Relaxed structures: Fm-3m LiCl(100) on I-42d MgSiAs2(001)

5 cells of LiCl(100) on 2 of MgSiAs2(001), with [031] along [110]; the film is strained by +3.8% and +3.8% in the plane and −2.2% along its normal. The learned potential PET-MAD placed the film on the substrate, for up to three pairs of terminations. DFT then relaxed up to 6 Å on each side of the interface, with the rest of the substrate held and the rest of the film rigid, and the same atoms of each slab alone.

The interface (36 As, 40 Cl, 40 Li, 18 Mg and 18 Si atoms), relaxed in r2SCAN+rVV10:
152
Lattice="5.9008 5.9008 0 -5.9008 5.9008 0 0 0 57.6" pbc="T T F"
As 1.147 3.676 7.16
As 1.147 9.577 7.16
Mg -5.557 5.646 8.579
Mg 0.344 5.646 8.579
Si 2.47 3.303 8.857
Si 2.47 9.204 8.857
As -1.699 4.504 9.922
As 4.202 4.504 9.922
As -4.203 7.345 10.018
As 1.698 7.345 10.018
Mg -0.064 2.935 11.272
Mg -0.064 8.835 11.272
Si -2.931 5.905 11.389
Si 2.97 5.905 11.389
As -4.453 4.613 12.646
As 1.448 4.613 12.646
As -1.476 7.176 12.704
As 4.425 7.176 12.704
Si 0 0 14.005
Mg -2.95 2.95 14.005
Mg 2.95 2.95 14.005
Si 0 5.901 14.005
As 1.262 1.475 15.339
As -1.262 4.426 15.339
As 1.262 7.376 15.339
As -1.262 10.326 15.339
Si 0 2.95 16.673
Mg -2.95 5.901 16.673
Mg 2.95 5.901 16.673
Si 0 8.851 16.673
As -1.475 1.688 18.006
As 1.475 4.213 18.006
As -1.475 7.589 18.006
As 1.475 10.114 18.006
Mg 0 0 19.34
Si -2.95 2.95 19.34
Si 2.95 2.95 19.34
Mg 0 5.901 19.34
As -1.688 4.426 20.674
As 4.213 4.426 20.674
As -4.213 7.376 20.674
As 1.688 7.376 20.674
Mg 0 2.95 22.008
Si -2.95 5.901 22.008
Si 2.95 5.901 22.008
Mg 0 8.851 22.008
As -4.426 4.638 23.341
As 1.475 4.638 23.341
As -1.475 7.163 23.341
As 4.426 7.163 23.341
Si 0 0 24.675
Mg -2.95 2.95 24.675
Mg 2.95 2.95 24.675
Si 0 5.901 24.675
As 1.236 1.476 25.983
As -1.383 4.504 26.024
As 1.308 7.357 26.047
As -1.34 10.424 26.05
Si -0.144 2.951 27.259
Si 0.012 8.891 27.282
Mg -2.995 5.985 27.527
Mg 3.056 6.157 27.684
As 1.991 3.689 27.889
As 1.361 10.161 28.734
As -1.226 7.51 28.819
As -1.07 1.742 29.06
Si -3.452 8.145 29.725
Si 2.473 8.42 29.903
As 2.505 4.705 30.113
Mg -0.857 9.829 30.151
Mg 0.08 5.726 30.268
As -1.45 3.567 30.63
Cl -0.837 9.483 32.569
Cl 0.093 6.075 32.761
Li 1.628 8.196 32.782
Li -0.96 2.929 33.05
Li 2.34 4.625 32.984
Cl 1.36 2.236 33.129
Cl -3.481 4.717 33.072
Li -2.406 6.842 33.081
Cl 3.701 6.787 33.092
Li -5.655 5.832 33.167
Cl 1.307 8.149 35.443
Li 1.326 2.31 35.528
Cl -1.039 3.477 35.455
Li -3.407 4.533 35.473
Cl 2.472 4.6 35.468
Li 0.108 5.837 35.488
Li 3.636 6.891 35.501
Cl -2.138 7.05 35.475
Li -0.97 9.321 35.541
Cl 0.11 11.645 35.55
Cl 1.321 2.255 37.971
Li -1.039 3.435 37.971
Cl -3.4 4.615 37.971
Li 2.501 4.615 37.971
Li -5.76 5.796 37.971
Cl 0.141 5.796 37.971
Li -2.219 6.976 37.971
Cl 3.681 6.976 37.971
Li 1.321 8.156 37.971
Cl -1.039 9.336 37.971
Li 1.321 2.255 40.456
Cl -1.039 3.435 40.456
Li -3.4 4.615 40.456
Cl 2.501 4.615 40.456
Cl -5.76 5.796 40.456
Li 0.141 5.796 40.456
Cl -2.219 6.976 40.456
Li 3.681 6.976 40.456
Cl 1.321 8.156 40.456
Li -1.039 9.336 40.456
Cl 1.321 2.255 42.94
Li -1.039 3.435 42.94
Cl -3.4 4.615 42.94
Li 2.501 4.615 42.94
Li -5.76 5.796 42.94
Cl 0.141 5.796 42.94
Li -2.219 6.976 42.94
Cl 3.681 6.976 42.94
Li 1.321 8.156 42.94
Cl -1.039 9.336 42.94
Li 1.321 2.255 45.424
Cl -1.039 3.435 45.424
Li -3.4 4.615 45.424
Cl 2.501 4.615 45.424
Cl -5.76 5.796 45.424
Li 0.141 5.796 45.424
Cl -2.219 6.976 45.424
Li 3.681 6.976 45.424
Cl 1.321 8.156 45.424
Li -1.039 9.336 45.424
Cl 1.319 2.252 47.882
Li -1.028 3.449 47.944
Cl -3.401 4.613 47.882
Li 2.513 4.629 47.944
Li -5.748 5.809 47.944
Cl 0.139 5.793 47.882
Li -2.208 6.99 47.944
Cl 3.68 6.973 47.882
Li 1.332 8.17 47.944
Cl -1.041 9.334 47.882
Li 1.329 2.258 50.264
Li -3.392 4.618 50.264
Li 0.149 5.798 50.264
Li 3.689 6.979 50.264
Li -1.031 9.339 50.264
Cl -1.04 3.436 50.438
Cl 2.501 4.616 50.438
Cl -5.76 5.796 50.438
Cl -2.22 6.977 50.438
Cl 1.321 8.157 50.438

The strained slab of Fm-3m LiCl(100) alone (40 Cl and 40 Li atoms), relaxed in r2SCAN+rVV10:
80
Lattice="5.9008 5.9008 0 -5.9008 5.9008 0 0 0 30.72" pbc="T T F"
Cl 1.312 2.243 6.62
Cl -3.408 4.603 6.62
Cl 0.132 5.784 6.62
Cl 3.673 6.964 6.62
Cl -1.048 9.324 6.62
Li -1.047 3.424 6.794
Li 2.494 4.604 6.794
Li -5.767 5.785 6.794
Li -2.227 6.965 6.794
Li 1.314 8.145 6.794
Li 1.314 2.245 9.116
Li -3.407 4.606 9.116
Li 0.133 5.786 9.116
Li 3.674 6.966 9.116
Li -1.047 9.326 9.116
Cl -1.047 3.425 9.176
Cl 2.493 4.605 9.176
Cl -5.768 5.785 9.176
Cl -2.227 6.965 9.176
Cl 1.313 8.146 9.176
Cl 1.313 2.247 11.634
Li -1.047 3.427 11.634
Cl -3.408 4.607 11.634
Li 2.493 4.607 11.634
Li -5.768 5.787 11.634
Cl 0.133 5.787 11.634
Li -2.227 6.967 11.634
Cl 3.673 6.967 11.634
Li 1.313 8.148 11.634
Cl -1.047 9.328 11.634
Li 1.313 2.247 14.118
Cl -1.047 3.427 14.118
Li -3.408 4.607 14.118
Cl 2.493 4.607 14.118
Cl -5.768 5.787 14.118
Li 0.133 5.787 14.118
Cl -2.227 6.967 14.118
Li 3.673 6.967 14.118
Cl 1.313 8.148 14.118
Li -1.047 9.328 14.118
Cl 1.313 2.247 16.602
Li -1.047 3.427 16.602
Cl -3.408 4.607 16.602
Li 2.493 4.607 16.602
Li -5.768 5.787 16.602
Cl 0.133 5.787 16.602
Li -2.227 6.967 16.602
Cl 3.673 6.967 16.602
Li 1.313 8.148 16.602
Cl -1.047 9.328 16.602
Li 1.313 2.247 19.087
Cl -1.047 3.427 19.087
Li -3.408 4.607 19.087
Cl 2.493 4.607 19.087
Cl -5.768 5.787 19.087
Li 0.133 5.787 19.087
Cl -2.227 6.967 19.087
Li 3.673 6.967 19.087
Cl 1.313 8.148 19.087
Li -1.047 9.328 19.087
Cl 1.312 2.244 21.544
Cl -3.409 4.604 21.544
Cl 0.131 5.785 21.544
Cl 3.672 6.965 21.544
Cl -1.049 9.325 21.544
Li -1.036 3.441 21.607
Li 2.505 4.621 21.607
Li -5.756 5.801 21.607
Li -2.216 6.981 21.607
Li 1.325 8.161 21.607
Li 1.321 2.249 23.927
Li -3.4 4.61 23.927
Li 0.141 5.79 23.927
Li 3.681 6.97 23.927
Li -1.04 9.33 23.927
Cl -1.048 3.428 24.1
Cl 2.493 4.608 24.1
Cl -5.768 5.788 24.1
Cl -2.228 6.968 24.1
Cl 1.313 8.148 24.1
